Relaxed structures from a DFT study of HI adsorbed on Al/Co-terminated CoAl(110)

They can include metastable forms and reference structures, such as a clean host or a free molecule. Learned potentials proposed many of the starting structures, and made any amorphous part.

A slab (Al32Co32HI), relaxed in rev-vdW-DF2 with the first 32 atoms held:
66
Lattice="9.8332 0 0 -3.2777 9.2708 0 0 0 25" pbc="T T F"
Al 0 0 6
Co 2.458 0 6
Al 4.917 0 6
Co 7.375 0 6
Co -0.819 2.318 6
Al 1.639 2.318 6
Co 4.097 2.318 6
Al 6.555 2.318 6
Al -1.639 4.635 6
Co 0.819 4.635 6
Al 3.278 4.635 6
Co 5.736 4.635 6
Co -2.458 6.953 6
Al 0 6.953 6
Co 2.458 6.953 6
Al 4.917 6.953 6
Co 0.819 1.159 8.007
Al 3.278 1.159 8.007
Co 5.736 1.159 8.007
Al 8.194 1.159 8.007
Al 0 3.477 8.007
Co 2.458 3.477 8.007
Al 4.917 3.477 8.007
Co 7.375 3.477 8.007
Co -0.819 5.794 8.007
Al 1.639 5.794 8.007
Co 4.097 5.794 8.007
Al 6.555 5.794 8.007
Al -1.639 8.112 8.007
Co 0.819 8.112 8.007
Al 3.278 8.112 8.007
Co 5.736 8.112 8.007
Al 0 0 10.041
Co 2.443 0.011 10.01
Al 4.919 -0.001 10.013
Co -0.804 2.307 10.01
Al 1.64 2.319 10.046
Co 4.098 2.322 9.99
Al 6.554 2.318 10.014
Al -1.641 4.638 10.013
Co 0.823 4.638 9.99
Al 3.28 4.639 10.018
Co 5.737 4.634 9.995
Al 4.912 6.947 10.018
Al 0 6.952 10.014
Co 2.457 6.953 9.995
Co 7.371 6.952 9.992
Co 4.098 9.267 9.992
Co 5.739 1.158 11.941
Co 7.378 3.474 11.93
Co -0.822 5.797 11.941
Co 0.816 8.114 11.93
Co 5.719 8.088 11.94
Co 2.475 3.501 11.95
Co 4.094 5.79 11.951
Co 0.816 1.154 12.079
Al 3.313 1.163 12.08
Al 8.167 1.156 12.089
Al -0.008 3.511 12.08
Al 6.553 5.781 12.145
Al -1.632 8.085 12.089
Al 3.266 8.105 12.145
Al 4.927 3.479 12.151
Al 1.637 5.805 12.151
I 0.968 1.369 14.619
H 0.082 0.114 15.277

A slab (Al32Co32HI), relaxed in rev-vdW-DF2 with the first 32 atoms held:
66
Lattice="9.8332 0 0 -3.2777 9.2708 0 0 0 25" pbc="T T F"
Al 0 0 6
Co 2.458 0 6
Al 4.917 0 6
Co 7.375 0 6
Co -0.819 2.318 6
Al 1.639 2.318 6
Co 4.097 2.318 6
Al 6.555 2.318 6
Al -1.639 4.635 6
Co 0.819 4.635 6
Al 3.278 4.635 6
Co 5.736 4.635 6
Co -2.458 6.953 6
Al 0 6.953 6
Co 2.458 6.953 6
Al 4.917 6.953 6
Co 0.819 1.159 8.007
Al 3.278 1.159 8.007
Co 5.736 1.159 8.007
Al 8.194 1.159 8.007
Al 0 3.477 8.007
Co 2.458 3.477 8.007
Al 4.917 3.477 8.007
Co 7.375 3.477 8.007
Co -0.819 5.794 8.007
Al 1.639 5.794 8.007
Co 4.097 5.794 8.007
Al 6.555 5.794 8.007
Al -1.639 8.112 8.007
Co 0.819 8.112 8.007
Al 3.278 8.112 8.007
Co 5.736 8.112 8.007
Al 0.001 0 10.014
Al 4.916 -0.001 10.046
Co 7.359 0.011 10.01
Co -0.82 2.322 9.992
Al 1.636 2.319 10.014
Co 4.112 2.307 10.01
Al 6.556 2.318 10.041
Al -1.634 4.642 10.018
Co 0.821 4.635 9.995
Al 3.277 4.637 10.013
Co 5.74 4.636 9.992
Al -0.002 6.95 10.019
Co -2.459 6.954 9.995
Co 2.455 6.951 9.991
Al 4.918 6.951 10.014
Co -0.82 9.267 9.991
Co 0.817 1.159 11.941
Co 2.463 3.475 11.93
Co 7.392 3.501 11.94
Co 4.098 5.792 11.941
Co 0.803 8.089 11.95
Co 5.734 8.116 11.93
Co -0.817 5.798 11.951
Al 3.243 1.155 12.081
Co 5.74 1.164 12.078
Al 8.222 1.162 12.089
Al 0.012 3.483 12.145
Al 4.91 3.504 12.089
Al 6.557 5.808 12.145
Al 3.285 8.078 12.08
Al 1.639 5.784 12.151
Al -1.649 8.109 12.151
I 5.604 0.969 14.621
H 6.493 2.225 15.274

A slab (Al32Co32HI), relaxed in rev-vdW-DF2 with the first 32 atoms held:
66
Lattice="9.8332 0 0 -3.2777 9.2708 0 0 0 25" pbc="T T F"
Al 0 0 6
Co 2.458 0 6
Al 4.917 0 6
Co 7.375 0 6
Co -0.819 2.318 6
Al 1.639 2.318 6
Co 4.097 2.318 6
Al 6.555 2.318 6
Al -1.639 4.635 6
Co 0.819 4.635 6
Al 3.278 4.635 6
Co 5.736 4.635 6
Co -2.458 6.953 6
Al 0 6.953 6
Co 2.458 6.953 6
Al 4.917 6.953 6
Co 0.819 1.159 8.007
Al 3.278 1.159 8.007
Co 5.736 1.159 8.007
Al 8.194 1.159 8.007
Al 0 3.477 8.007
Co 2.458 3.477 8.007
Al 4.917 3.477 8.007
Co 7.375 3.477 8.007
Co -0.819 5.794 8.007
Al 1.639 5.794 8.007
Co 4.097 5.794 8.007
Al 6.555 5.794 8.007
Al -1.639 8.112 8.007
Co 0.819 8.112 8.007
Al 3.278 8.112 8.007
Co 5.736 8.112 8.007
Al 0.002 0.003 10.019
Al 4.915 0.002 10.013
Co 7.378 0.002 9.99
Al 1.635 2.312 10.019
Co 4.093 2.317 9.992
Al 6.556 2.317 10.014
Co 9.013 2.318 9.995
Al -1.636 4.634 10.013
Co 0.82 4.631 9.992
Al 3.278 4.635 10.041
Co 5.721 4.646 10.009
Co 2.474 6.943 10.01
Co -2.457 6.957 9.99
Al -0.001 6.953 10.014
Al 4.917 6.954 10.046
Co -0.819 9.27 9.995
Co 5.734 1.161 11.941
Co 2.442 3.453 11.94
Co 7.372 3.478 11.93
Co -0.816 5.793 11.941
Co 0.822 8.109 11.93
Co 0.816 1.154 11.951
Co 5.753 8.136 11.95
Al 3.275 1.146 12.145
Al 4.924 3.45 12.089
Al -0.011 3.47 12.145
Al 1.611 5.792 12.089
Co 4.094 5.789 12.078
Al 6.59 5.798 12.079
Al 3.27 8.146 12.08
Al 8.193 1.169 12.151
Al -1.628 8.114 12.15
I 4.238 5.994 14.619
H 3.351 4.74 15.283
